Relaxed point defects in KSc2CuSe4 (Cmcm)

Each is one defect in a periodic cell, named by the atoms that it adds and removes. Nearby atoms may have rearranged, and its site needn't be the most stable one. Unless it was free, the lattice is the bulk crystal's, which may come from another functional.

One Se vacancy (Cu10K10Sc20Se39, charge +2), loosely relaxed in r2SCAN:
79
Lattice="-9.8523 -6.7503 0 9.8523 -6.7503 0 0 0 13.8545" pbc="T T T"
Sc -0.004 -11.709 0.817
Sc -5.91 -4.957 0.911
Sc -1.972 -4.955 0.899
Sc 1.966 -4.955 0.899
Sc 5.904 -4.957 0.911
Se -1.961 -9.97 1.488
Se 1.957 -9.971 1.486
Se -3.949 -3.217 1.463
Se -0.002 -3.22 1.464
Se 3.946 -3.217 1.464
Se -0.001 -12.687 3.367
K -1.992 -1.58 3.418
K 1.993 -1.58 3.418
Cu -1.942 -11.285 3.527
Cu 1.942 -11.286 3.526
K -3.927 -8.328 3.477
K 0 -8.318 3.49
K 3.927 -8.33 3.478
Se -5.932 -5.869 3.479
Se -1.971 -5.899 3.46
Se 1.972 -5.9 3.459
Se 5.933 -5.87 3.481
Cu -3.936 -4.563 3.467
Cu 0 -4.564 3.468
Cu 3.937 -4.563 3.467
Se 0.003 -3.181 5.445
Se -3.945 -3.193 5.455
Se 3.951 -3.196 5.455
Se -1.81 -10.032 5.622
Se 1.816 -10.034 5.618
Sc 0 -12.008 5.816
Sc -5.942 -4.927 5.997
Sc -1.952 -4.912 5.962
Sc 1.956 -4.914 5.96
Sc 5.946 -4.928 5.997
Se -0.001 -6.814 6.926
Se -4.004 -6.708 6.889
Se 4.006 -6.71 6.889
Se -7.907 -6.761 6.964
Se 7.907 -6.76 6.968
Sc -2.204 -8.322 7.717
Sc 2.2 -8.319 7.715
Sc -5.991 -8.594 7.87
Sc 5.987 -8.593 7.868
Sc -0.002 -1.831 7.884
Se -3.931 -10.268 8.364
Se 3.92 -10.267 8.364
Se -1.958 -3.599 8.41
Se 1.951 -3.6 8.409
K -1.962 -11.893 10.34
K 1.96 -11.893 10.346
Se -2.006 -7.68 10.276
Se 2.002 -7.676 10.276
Cu -4.006 -8.979 10.396
Cu 4.003 -8.975 10.396
Se -5.936 -7.605 10.378
Se 5.936 -7.605 10.377
K -3.944 -5.203 10.434
K -0.002 -5.231 10.439
K 3.943 -5.204 10.432
Cu -1.951 -2.198 10.374
Cu 1.951 -2.198 10.372
Se 0 -0.835 10.385
Cu 0 -8.66 10.729
Se -3.937 -10.298 12.394
Se -0.001 -10.311 12.355
Se 3.938 -10.296 12.393
Se -1.963 -3.534 12.38
Se 1.966 -3.534 12.38
Sc -5.924 -8.546 12.941
Sc 5.928 -8.546 12.939
Sc 0.003 -1.786 12.947
Sc -2.012 -8.55 13.01
Sc 2.016 -8.55 13.006
Se -3.941 -6.755 13.838
Se 0.001 -6.759 13.829
Se 3.941 -6.756 13.839
Se -7.878 -6.739 13.847
Se 7.875 -6.741 13.846

One Se vacancy (Cu10K10Sc20Se39, charge +1, atomic moments summing to 0.5 μB), loosely relaxed in r2SCAN:
79
Lattice="-9.8523 -6.7503 0 9.8523 -6.7503 0 0 0 13.8545" pbc="T T T"
Sc -0.005 -11.699 0.81
Sc -5.918 -4.955 0.912
Sc -1.981 -4.951 0.913
Sc 1.971 -4.952 0.913
Sc 5.911 -4.955 0.912
Se -1.954 -9.965 1.476
Se 1.951 -9.966 1.475
Se -3.96 -3.207 1.474
Se -0.002 -3.213 1.473
Se 3.954 -3.208 1.474
Se 0 -12.686 3.379
K -1.99 -1.592 3.439
K 1.99 -1.592 3.441
Cu -1.945 -11.297 3.5
Cu 1.942 -11.294 3.5
K -3.92 -8.333 3.51
K -0.001 -8.325 3.5
K 3.914 -8.334 3.514
Se -5.931 -5.879 3.481
Se -1.974 -5.898 3.462
Se 1.971 -5.898 3.462
Se 5.927 -5.882 3.483
Cu -3.946 -4.565 3.47
Cu -0.001 -4.564 3.469
Cu 3.944 -4.566 3.469
Se -3.947 -3.198 5.465
Se 0.003 -3.181 5.451
Se 3.951 -3.2 5.464
Se -1.842 -10.037 5.595
Se 1.844 -10.038 5.593
Sc 0 -11.949 5.845
Sc -5.92 -4.94 6.012
Sc -1.953 -4.931 5.992
Sc 1.954 -4.932 5.993
Sc 5.918 -4.939 6.011
Se -0.001 -6.755 6.907
Se -3.961 -6.719 6.914
Se 3.963 -6.724 6.915
Se -7.898 -6.754 6.967
Se 7.896 -6.748 6.971
Sc -2.078 -8.383 7.797
Sc 2.074 -8.38 7.798
Sc -5.932 -8.565 7.864
Sc 5.927 -8.565 7.863
Sc -0.004 -1.832 7.871
Se -3.919 -10.266 8.386
Se 3.909 -10.267 8.385
Se -1.979 -3.568 8.414
Se 1.969 -3.569 8.415
K -1.954 -11.893 10.298
K 1.955 -11.895 10.306
Cu 0.013 -8.944 10.261
Cu -4.002 -8.959 10.396
Cu 4.004 -8.962 10.396
Se -1.976 -7.671 10.35
Se 1.988 -7.66 10.352
Se -5.935 -7.585 10.391
Se 5.934 -7.585 10.39
K -3.945 -5.186 10.425
K -0.001 -5.217 10.433
K 3.948 -5.178 10.422
Cu -1.963 -2.186 10.391
Cu 1.963 -2.186 10.391
Se 0 -0.843 10.396
Se 0.002 -10.273 12.303
Se -3.928 -10.29 12.391
Se 3.93 -10.291 12.39
Se -1.975 -3.529 12.392
Se 1.977 -3.531 12.39
Sc -5.902 -8.541 12.946
Sc -1.974 -8.533 12.947
Sc 1.981 -8.534 12.946
Sc 5.907 -8.539 12.946
Sc 0.004 -1.793 12.952
Se -0.001 -6.755 13.841
Se -7.881 -6.744 13.852
Se -3.941 -6.747 13.851
Se 3.94 -6.745 13.852
Se 7.88 -6.746 13.851

One Cu vacancy (Cu9K10Sc20Se40, charge -1), relaxed in r2SCAN:
79
Lattice="-9.8523 -6.7503 0 9.8523 -6.7503 0 0 0 13.8545" pbc="T T T"
Se -3.938 -6.756 0.001
Se 3.944 -6.757 0.002
Sc -0.003 -11.733 0.913
Sc -5.917 -4.968 0.918
Sc 5.914 -4.968 0.923
Sc -1.961 -4.935 0.955
Sc 1.962 -4.937 0.957
Se 0.003 -3.202 1.444
Se -1.957 -9.97 1.47
Se 1.957 -9.971 1.47
Se -3.975 -3.199 1.465
Se 3.976 -3.199 1.47
Se 0.001 -12.676 3.461
Cu -1.962 -11.324 3.461
Cu 1.964 -11.324 3.462
K -3.887 -8.27 3.466
K 3.893 -8.27 3.462
K 0.002 -8.25 3.464
Se -5.924 -5.919 3.461
Se 5.926 -5.918 3.464
Se -1.908 -5.776 3.459
Se 1.909 -5.776 3.461
Cu -3.952 -4.571 3.462
Cu 3.951 -4.568 3.462
K -1.946 -1.635 3.463
K 1.951 -1.633 3.466
Se -1.951 -9.973 5.454
Se 1.964 -9.973 5.455
Se -3.971 -3.203 5.458
Se 0.006 -3.202 5.48
Se 3.981 -3.203 5.463
Sc 0.004 -11.735 6.01
Sc -5.912 -4.972 6.004
Sc 5.923 -4.973 6.008
Sc -1.955 -4.937 5.966
Sc 1.961 -4.94 5.968
Se -7.874 -6.761 6.927
Se -3.936 -6.756 6.918
Se 0 -6.762 6.929
Se 3.942 -6.758 6.92
Se 7.877 -6.76 6.928
Sc -5.901 -8.551 7.838
Sc 5.901 -8.554 7.84
Sc -1.964 -8.535 7.835
Sc 1.964 -8.534 7.836
Sc -0.001 -1.841 7.8
Se -3.925 -10.296 8.397
Se -0.001 -10.291 8.395
Se 3.922 -10.296 8.398
Se -1.993 -3.556 8.394
Se 1.99 -3.556 8.391
K -1.951 -11.946 10.39
K 1.955 -11.946 10.396
Cu -3.932 -8.938 10.388
Cu 0.002 -8.937 10.389
Cu 3.935 -8.937 10.389
Se -5.905 -7.603 10.388
Se -1.966 -7.592 10.387
Se 1.97 -7.591 10.389
Se 5.91 -7.603 10.39
K -3.952 -5.173 10.393
K 0 -5.162 10.391
K 3.956 -5.174 10.389
Cu -1.973 -2.193 10.39
Cu 1.979 -2.194 10.386
Se 0.003 -0.874 10.386
Se -3.919 -10.293 12.382
Se 0.004 -10.289 12.384
Se 3.927 -10.291 12.383
Se -1.987 -3.554 12.386
Se 1.996 -3.555 12.384
Sc -5.897 -8.551 12.939
Sc 5.908 -8.551 12.94
Sc -1.958 -8.531 12.943
Sc 1.967 -8.53 12.945
Sc 0.006 -1.837 12.975
Se -7.871 -6.754 13.847
Se 0.002 -6.753 13.85
Se 7.874 -6.756 13.847

One Sc vacancy (Cu10K10Sc19Se40, charge -3), loosely relaxed in r2SCAN:
79
Lattice="-9.8523 -6.7503 0 9.8523 -6.7503 0 0 0 13.8545" pbc="T T T"
Se 0 -6.744 0.006
Sc -1.999 -4.992 0.858
Sc 1.991 -4.993 0.86
Sc -6.021 -4.941 0.889
Sc 6.016 -4.944 0.888
Se -0.004 -3.255 1.447
Se 3.923 -3.252 1.45
Se -3.927 -3.249 1.448
Se -2.067 -9.925 1.482
Se 2.064 -9.921 1.482
K -0.001 -8.389 3.329
Cu 1.943 -11.305 3.449
K -3.98 -8.318 3.439
K 3.982 -8.316 3.442
K -1.936 -1.53 3.382
K 1.934 -1.533 3.378
Cu -1.944 -11.306 3.452
Se -5.921 -5.886 3.479
Se -1.97 -5.919 3.463
Se 1.967 -5.921 3.464
Se 5.921 -5.886 3.483
Cu -3.933 -4.565 3.464
Cu -0.001 -4.573 3.466
Cu 3.93 -4.568 3.465
Se 0 -12.641 3.609
Se -3.918 -3.195 5.45
Se 0.003 -3.201 5.444
Se 3.924 -3.196 5.448
Se -1.979 -9.92 5.462
Se 1.983 -9.921 5.463
Sc 0 -11.708 5.947
Sc -1.968 -4.964 5.986
Sc 1.971 -4.965 5.987
Sc -5.929 -4.937 5.982
Sc 5.932 -4.937 5.984
Se -3.941 -6.738 6.919
Se -0.002 -6.733 6.938
Se 3.942 -6.741 6.922
Se -7.865 -6.746 6.968
Se 7.862 -6.747 6.967
Sc -5.906 -8.527 7.849
Sc 5.905 -8.527 7.848
Sc -0.005 -1.767 7.844
Sc -1.959 -8.546 7.887
Sc 1.954 -8.547 7.886
Se -3.95 -10.297 8.395
Se -0.004 -10.286 8.407
Se 3.944 -10.296 8.392
Se -1.972 -3.536 8.379
Se 1.962 -3.532 8.378
Cu 0.001 -8.967 10.441
Cu -3.933 -8.939 10.386
Cu 3.932 -8.939 10.385
Se -5.906 -7.599 10.364
Se -1.971 -7.593 10.384
Se 1.972 -7.592 10.384
Se 5.905 -7.599 10.364
K -3.937 -5.169 10.405
K -0.002 -5.176 10.381
K 3.935 -5.168 10.404
Cu -1.978 -2.188 10.373
Cu 1.977 -2.187 10.375
Se -0.001 -0.854 10.379
K -1.948 -11.922 10.455
K 1.944 -11.923 10.455
Se -3.944 -10.31 12.37
Se 0.002 -10.265 12.424
Se 3.948 -10.308 12.371
Se -1.943 -3.54 12.371
Se 1.943 -3.543 12.37
Sc -1.934 -8.634 13.03
Sc 1.939 -8.633 13.028
Sc -5.933 -8.526 12.967
Sc 5.936 -8.53 12.965
Sc 0.002 -1.691 13.014
Se -7.786 -6.839 13.815
Se 7.779 -6.848 13.816
Se -3.923 -6.739 13.825
Se 3.925 -6.742 13.821

One Sc vacancy (Cu10K10Sc19Se40, charge -2, atomic moments summing to 0.8 μB), relaxed in r2SCAN:
79
Lattice="-9.8523 -6.7503 0 9.8523 -6.7503 0 0 0 13.8545" pbc="T T T"
Se -0.004 -6.737 0.017
Sc -6.015 -4.963 0.87
Sc -1.997 -4.989 0.862
Sc 1.992 -4.987 0.859
Sc 6.008 -4.975 0.855
Se -3.944 -3.256 1.448
Se -0.001 -3.255 1.447
Se 3.947 -3.257 1.446
Se -2.034 -9.956 1.462
Se 2.04 -9.949 1.482
K 0.004 -8.371 3.335
Cu -1.924 -11.293 3.418
K -3.969 -8.321 3.422
K 3.981 -8.31 3.426
K 1.939 -1.552 3.371
K -1.936 -1.545 3.369
Cu 1.954 -11.303 3.452
Se -5.929 -5.89 3.484
Se -1.974 -5.915 3.464
Se 1.975 -5.912 3.464
Se 5.942 -5.876 3.476
Cu -3.936 -4.564 3.465
Cu -0.001 -4.571 3.468
Cu 3.941 -4.565 3.461
Se 0.006 -12.623 3.617
Se -3.925 -3.193 5.447
Se 0.001 -3.195 5.444
Se 3.931 -3.196 5.448
Se -1.972 -9.935 5.455
Se 1.981 -9.923 5.465
Sc -0.01 -11.708 6.01
Sc -1.969 -4.953 5.99
Sc 1.963 -4.954 5.989
Sc -5.926 -4.934 6.005
Sc 5.917 -4.938 6.001
Se -3.939 -6.734 6.915
Se -0.002 -6.731 6.935
Se 3.942 -6.735 6.923
Se -7.868 -6.736 6.971
Se 7.872 -6.74 6.962
Sc -5.905 -8.525 7.848
Sc 5.913 -8.533 7.849
Sc -1.958 -8.525 7.866
Sc 1.966 -8.538 7.87
Sc 0 -1.777 7.851
Se -3.933 -10.291 8.39
Se -0.004 -10.271 8.422
Se 3.94 -10.295 8.397
Se -1.971 -3.536 8.381
Se 1.969 -3.532 8.377
Cu -3.93 -8.942 10.382
Cu 3.925 -8.937 10.392
Se -5.903 -7.603 10.367
Se -1.979 -7.587 10.377
Se 1.961 -7.606 10.393
Se 5.898 -7.604 10.367
K -3.942 -5.164 10.406
K -0.001 -5.17 10.378
K 3.932 -5.169 10.394
Cu -1.983 -2.188 10.378
Cu 1.977 -2.187 10.374
Se -0.003 -0.857 10.381
K -1.951 -11.931 10.453
K 1.941 -11.929 10.463
Cu -0.022 -8.958 10.46
Se -3.94 -10.306 12.367
Se -0.01 -10.262 12.429
Se 3.931 -10.306 12.373
Se -1.947 -3.543 12.373
Se 1.945 -3.544 12.37
Sc -1.954 -8.598 13.019
Sc 1.942 -8.608 13.038
Sc -5.943 -8.537 12.96
Sc 5.936 -8.544 12.966
Sc 0.003 -1.7 13.008
Se -7.783 -6.843 13.823
Se -3.935 -6.751 13.833
Se 3.931 -6.753 13.838
Se 7.776 -6.848 13.819

One interstitial Se atom (Cu10K10Sc20Se41, charge -2), relaxed in r2SCAN:
81
Lattice="-9.8523 -6.7503 0 9.8523 -6.7503 0 0 0 13.8545" pbc="T T T"
Sc 0.067 -11.699 0.798
Sc -2.136 -5.174 0.78
Sc 6.069 -5.164 0.771
Sc -5.98 -4.939 0.795
Sc 1.968 -4.37 1.118
Se 1.963 -1.68 1.305
Se -1.901 -10.015 1.425
Se 1.968 -9.916 1.428
Se -4.011 -3.263 1.425
Se -0.464 -3.385 1.494
Se 4.397 -3.379 1.503
Se 0.009 -12.643 3.418
Cu 1.974 -11.306 3.401
K 0.007 -8.312 3.396
K 3.933 -8.306 3.392
Se -5.915 -5.894 3.417
Se 1.968 -5.849 3.439
Cu -3.937 -4.565 3.447
Cu -1.971 -11.317 3.451
K -3.941 -8.335 3.521
Se -1.997 -5.951 3.478
Se 5.937 -5.946 3.477
Cu -0.017 -4.561 3.514
Cu 3.952 -4.562 3.521
K -1.965 -1.578 3.512
K 1.976 -1.4 4.236
Se -1.958 -9.971 5.435
Se 1.976 -9.952 5.406
Se -3.945 -3.215 5.431
Se -0.047 -3.28 5.534
Se 3.996 -3.28 5.54
Sc -5.908 -4.952 5.949
Sc 0.005 -11.704 5.954
Sc -2.009 -5.019 5.981
Sc 1.973 -5.008 6.003
Sc 5.954 -5.022 5.979
Se -3.972 -6.779 6.91
Se -0.005 -6.785 6.891
Se 3.948 -6.788 6.891
Se 7.914 -6.779 6.911
Se -7.88 -6.696 7.038
Sc -1.987 -8.558 7.838
Sc 5.93 -8.56 7.837
Sc 1.97 -8.544 7.804
Sc -5.893 -8.57 7.952
Sc -0.022 -1.821 7.951
Se -0.013 -10.293 8.339
Se 3.95 -10.294 8.338
Se -3.906 -10.347 8.378
Se -2.008 -3.602 8.381
Se 1.966 -3.571 8.41
K 1.972 -11.971 10.148
Cu -3.885 -8.996 10.348
Cu 0.013 -8.916 10.298
Cu 3.932 -8.916 10.296
Se -1.975 -7.594 10.341
Se 1.972 -7.564 10.321
Se 5.917 -7.592 10.339
Cu -2.027 -2.246 10.349
K -1.932 -11.946 10.426
Se -5.886 -7.678 10.42
K -3.981 -5.198 10.429
K -0.032 -5.172 10.417
K 3.974 -5.171 10.413
Cu 1.968 -2.205 10.434
Se -0.027 -0.924 10.418
Se 0.023 -10.224 12.305
Se 3.922 -10.22 12.305
Se -3.964 -10.28 12.382
Se 1.973 -3.686 12.363
Se -1.946 -3.53 12.382
Sc -1.972 -8.583 12.92
Sc 5.92 -8.582 12.917
Sc 1.974 -8.444 12.919
Se -7.876 -6.223 13.113
Sc -6.104 -8.54 13.205
Sc 0.191 -1.795 13.197
Se -4.072 -6.81 13.798
Se -0.083 -6.806 13.819
Se 4.025 -6.801 13.816
Se 8.01 -6.813 13.813

One interstitial K atom (Cu10K11Sc20Se40, charge +1), loosely relaxed in r2SCAN:
81
Lattice="-9.8523 -6.7503 0 9.8523 -6.7503 0 0 0 13.8545" pbc="T T T"
Sc 1.965 -4.841 0.83
Sc 5.909 -4.841 0.829
Sc -0.05 -11.728 0.886
Sc -5.915 -4.986 0.888
Sc -1.934 -4.971 0.888
Se 1.906 -10.011 1.4
Se -1.974 -9.926 1.442
Se -3.888 -3.254 1.404
Se -0.002 -3.173 1.444
Se 3.939 -3.144 1.452
K 3.933 -7.932 2.064
Se -0.011 -12.641 3.431
Cu -1.972 -11.293 3.428
Cu 1.982 -11.292 3.433
K -3.928 -8.293 3.449
K 0.005 -8.327 3.444
Se -5.912 -5.894 3.432
Se -1.964 -5.884 3.433
Se 1.973 -5.877 3.429
Se 5.907 -5.875 3.425
Cu -3.959 -4.534 3.438
Cu 0.001 -4.542 3.429
Cu 3.94 -4.541 3.433
K -1.979 -1.577 3.446
K 1.96 -1.543 3.452
K 3.95 -7.956 4.769
Se -1.965 -9.946 5.433
Se 0.001 -3.194 5.433
Se 3.944 -3.164 5.427
Se 1.915 -10.027 5.476
Se -3.875 -3.279 5.484
Sc -0.041 -11.747 5.987
Sc -5.909 -5.007 5.988
Sc -1.924 -4.996 5.988
Sc 1.969 -4.872 6.044
Sc 5.916 -4.871 6.041
Se -7.892 -6.745 6.895
Se -3.93 -6.743 6.893
Se 0.023 -6.746 6.883
Se 7.857 -6.745 6.884
Se 3.942 -6.513 7.287
Sc -5.911 -8.503 7.821
Sc -1.966 -8.511 7.826
Sc -0.009 -1.757 7.826
Sc 1.912 -8.535 7.883
Sc 5.965 -8.533 7.89
Se -0.028 -10.29 8.378
Se -3.932 -10.23 8.392
Se 3.936 -10.243 8.352
Se -1.948 -3.537 8.381
Se 1.954 -3.478 8.391
K -1.987 -11.895 10.377
K 1.97 -11.895 10.383
Cu -0.009 -8.942 10.362
Cu 3.939 -8.94 10.365
Cu -3.927 -8.844 10.36
Se 1.957 -7.585 10.352
Se 5.923 -7.585 10.357
Se -5.911 -7.541 10.36
Se -1.944 -7.545 10.358
K -3.943 -5.143 10.381
K 0.018 -5.144 10.377
K 3.939 -5.12 10.36
Cu -1.961 -2.19 10.366
Cu 1.958 -2.093 10.36
Se -0.025 -0.794 10.361
Se -3.93 -10.207 12.341
Se 1.96 -3.459 12.34
Se -0.027 -10.268 12.359
Se 3.94 -10.223 12.389
Se -1.941 -3.519 12.36
Sc 1.915 -8.506 12.832
Sc 5.968 -8.511 12.835
Sc -5.91 -8.48 12.913
Sc -1.961 -8.482 12.905
Sc -0.004 -1.732 12.907
Se 3.943 -6.491 13.423
Se -7.891 -6.714 13.812
Se -3.933 -6.717 13.812
Se 0.027 -6.705 13.829
Se 7.847 -6.71 13.826

One interstitial Cu atom (Cu11K10Sc20Se40, charge +1), loosely relaxed in r2SCAN:
81
Lattice="-9.8523 -6.7503 0 9.8523 -6.7503 0 0 0 13.8545" pbc="T T T"
Se 3.942 -6.683 0.002
Sc -0.024 -11.661 0.938
Sc -1.958 -4.916 0.937
Sc 1.946 -4.932 0.937
Sc 5.927 -4.932 0.939
Sc -5.916 -4.737 0.871
Cu -5.925 -7.449 1.395
Se -1.986 -9.909 1.507
Se 1.945 -9.869 1.491
Se 0.01 -3.159 1.506
Se -3.918 -3.12 1.491
Se 3.938 -3.131 1.509
Se 0.017 -12.646 3.442
Cu 1.994 -11.3 3.437
Se -5.912 -5.937 3.362
Se -1.988 -5.895 3.444
Cu -3.967 -4.552 3.436
Cu -1.959 -11.319 3.463
K 3.939 -8.301 3.534
Se 1.965 -5.894 3.455
Se 5.914 -5.896 3.456
Cu -0.013 -4.566 3.463
Cu 3.94 -4.565 3.46
K 0.005 -8.326 3.568
K -1.977 -1.576 3.568
K -3.882 -8.349 3.714
K 1.909 -1.6 3.719
Se -1.938 -10.043 5.51
Se 1.997 -10.029 5.481
Se -3.963 -3.28 5.479
Se -0.027 -3.292 5.512
Se 3.943 -3.296 5.504
Sc 0.02 -11.772 6.027
Sc -1.99 -5.02 6.028
Sc 1.955 -5.031 6.045
Sc 5.929 -5.029 6.044
Sc -5.911 -5.017 6.066
Se -7.879 -6.814 6.917
Se -3.944 -6.811 6.917
Se -0.007 -6.812 6.918
Se 3.942 -6.811 6.914
Se 7.885 -6.812 6.916
Sc -5.911 -8.613 7.832
Sc -1.959 -8.589 7.866
Sc 1.971 -8.582 7.855
Sc 5.908 -8.583 7.855
Sc -0.016 -1.839 7.867
Se -3.932 -10.339 8.417
Se 0.012 -10.33 8.418
Se 3.938 -10.345 8.407
Se -1.99 -3.579 8.421
Se 1.955 -3.588 8.418
Se -5.908 -7.607 10.332
K -1.947 -11.948 10.427
K 1.977 -11.936 10.443
Cu -3.944 -8.959 10.39
Cu -0.009 -8.95 10.398
Cu 3.939 -8.946 10.362
Se -1.98 -7.615 10.401
Se 1.967 -7.613 10.378
Se 5.912 -7.612 10.378
K -3.946 -5.183 10.442
K -0.025 -5.196 10.431
K 3.939 -5.211 10.413
Cu -1.962 -2.194 10.399
Cu 1.976 -2.204 10.39
Se 0.01 -0.862 10.402
Se -3.922 -10.301 12.396
Se 0.018 -10.265 12.416
Se 3.941 -10.222 12.395
Se 1.956 -3.551 12.394
Se -1.984 -3.51 12.416
Sc -5.909 -8.587 12.772
Sc 1.962 -8.469 12.945
Sc 5.924 -8.472 12.944
Sc -1.953 -8.534 12.955
Sc -0.005 -1.785 12.953
Se -7.839 -6.715 13.838
Se -3.993 -6.726 13.844
Se -0.013 -6.699 13.846
Se 7.895 -6.703 13.845

One interstitial Sc atom (Cu10K10Sc21Se40, charge +3), relaxed in r2SCAN:
81
Lattice="-9.8523 -6.7503 0 9.8523 -6.7503 0 0 0 13.8545" pbc="T T T"
Sc 1.893 -4.703 0.809
Sc 5.976 -4.702 0.808
Sc -0.052 -11.674 0.899
Sc -1.932 -4.922 0.9
Sc -5.92 -4.789 0.928
Se -1.948 -9.845 1.513
Se -0.032 -3.094 1.512
Se 3.936 -3.09 1.47
Se 2.104 -9.586 1.583
Se -4.083 -2.839 1.583
Sc 3.938 -7.565 1.866
Se 2.041 -6.077 3.196
Se 5.834 -6.077 3.195
Se 0.012 -12.607 3.387
Cu -2.037 -11.375 3.372
Cu 1.965 -11.209 3.385
Se -1.988 -5.851 3.389
Se -5.916 -5.804 3.401
Cu 3.937 -4.653 3.351
Cu 0.063 -4.625 3.372
Cu -3.947 -4.458 3.388
K -3.978 -8.28 3.567
K 2.003 -1.533 3.569
K -0.074 -8.337 3.686
K -1.904 -1.589 3.687
K 3.94 -8.292 4.598
Se -2.044 -10.136 5.444
Se 0.075 -3.386 5.445
Se 3.941 -3.386 5.419
Se 1.881 -10.157 5.564
Se -3.851 -3.405 5.566
Sc -0.075 -11.858 6.035
Sc -1.899 -5.107 6.039
Sc -5.913 -5.101 6.053
Sc 1.998 -5.029 6.188
Sc 5.88 -5.029 6.187
Se -7.891 -6.885 6.84
Se -3.937 -6.887 6.838
Se 0.028 -6.897 6.853
Se 7.849 -6.896 6.856
Se 3.939 -6.745 7.183
Sc -5.915 -8.597 7.8
Sc -1.977 -8.637 7.824
Sc 0.001 -1.885 7.824
Sc 1.921 -8.691 7.903
Sc 5.948 -8.687 7.904
Se -3.951 -10.354 8.427
Se -0.054 -10.403 8.44
Se 3.934 -10.388 8.43
Se -1.928 -3.648 8.44
Se 1.969 -3.605 8.427
Cu -3.936 -8.87 10.317
Se -5.916 -7.571 10.305
Se -1.952 -7.586 10.323
Se 1.959 -7.6 10.347
Cu 1.955 -2.121 10.317
Se -0.027 -0.836 10.323
Cu 0.002 -8.955 10.368
Cu 3.938 -8.947 10.356
Se 5.916 -7.6 10.35
K 3.937 -5.156 10.392
Cu -1.981 -2.205 10.37
K -1.989 -11.915 10.511
K 1.954 -11.923 10.506
K -3.932 -5.173 10.504
K 0.012 -5.165 10.512
Se -0.032 -10.204 12.437
Se 3.939 -10.199 12.402
Se -3.959 -10.145 12.352
Se -1.941 -3.455 12.438
Se 1.985 -3.395 12.353
Sc 1.893 -8.503 12.83
Sc 5.988 -8.503 12.834
Sc -5.911 -8.388 12.926
Sc -1.994 -8.4 12.91
Sc 0.022 -1.65 12.91
Se 3.939 -6.495 13.479
Se -7.883 -6.583 13.818
Se -3.945 -6.585 13.819
Se -0.032 -6.607 13.756
Se 7.908 -6.606 13.754

Se in place of one K atom (Cu10K9Sc20Se41, charge +1), loosely relaxed in r2SCAN:
80
Lattice="-9.8523 -6.7503 0 9.8523 -6.7503 0 0 0 13.8545" pbc="T T T"
Se -7.888 -6.769 0.017
Se -3.947 -6.78 0.004
Se 3.938 -6.781 0
Se 7.876 -6.77 0.013
Sc -1.98 -5.002 0.726
Sc 1.966 -5.001 0.727
Sc -0.007 -11.682 0.941
Sc 5.945 -4.952 0.904
Sc -5.957 -4.949 0.907
Se 3.903 -3.254 1.441
Se -3.915 -3.249 1.444
Se -1.959 -9.945 1.483
Se 1.946 -9.937 1.479
Se -0.008 -3.337 1.466
K -3.936 -8.351 3.446
K 1.929 -1.63 3.448
Se -0.001 -12.669 3.47
Cu -1.946 -11.298 3.47
Cu 1.932 -11.283 3.466
K 3.927 -8.348 3.456
Se -0.01 -7.231 3.472
Se -5.963 -5.943 3.469
Se -2.117 -5.861 3.468
Se 2.106 -5.86 3.465
Se 5.947 -5.946 3.467
Cu -0.006 -4.793 3.471
Cu -4.231 -4.414 3.466
Cu 4.217 -4.413 3.467
K -1.937 -1.626 3.453
Se -1.952 -9.921 5.439
Se 1.953 -9.926 5.448
Se -0.002 -3.317 5.456
Se -3.909 -3.239 5.481
Se 3.91 -3.233 5.48
Sc -0.004 -11.667 5.991
Sc -5.955 -4.937 6.026
Sc 5.949 -4.935 6.021
Sc -1.973 -4.985 6.2
Sc 1.966 -4.984 6.198
Se -7.887 -6.753 6.929
Se -3.94 -6.757 6.934
Se 3.938 -6.758 6.932
Se 7.88 -6.753 6.926
Se -0.004 -6.678 7.143
Sc -5.891 -8.511 7.848
Sc 5.887 -8.506 7.848
Sc -0.005 -1.742 7.828
Sc -1.967 -8.576 7.851
Sc 1.956 -8.571 7.854
Se -3.957 -10.302 8.395
Se -0.007 -10.318 8.397
Se 3.951 -10.294 8.397
Se -1.975 -3.504 8.411
Se 1.962 -3.505 8.411
K -1.989 -11.933 10.38
K 1.979 -11.931 10.374
Cu -3.95 -8.954 10.394
Cu -0.008 -8.969 10.396
Cu 3.937 -8.951 10.401
Se -5.908 -7.598 10.396
Se -1.979 -7.638 10.394
Se 1.964 -7.637 10.397
Se 5.895 -7.596 10.396
K -3.919 -5.191 10.376
K -0.008 -5.209 10.382
K 3.908 -5.192 10.378
Cu -1.98 -2.161 10.392
Cu 1.967 -2.164 10.392
Se -0.005 -0.845 10.395
Se -3.958 -10.313 12.384
Se -0.005 -10.338 12.381
Se 3.947 -10.316 12.384
Se -1.974 -3.521 12.364
Se 1.965 -3.521 12.363
Sc -1.961 -8.587 12.934
Sc 1.956 -8.589 12.932
Sc -5.893 -8.524 12.934
Sc 5.885 -8.53 12.934
Sc -0.002 -1.76 12.957
Se -0.005 -6.688 13.647
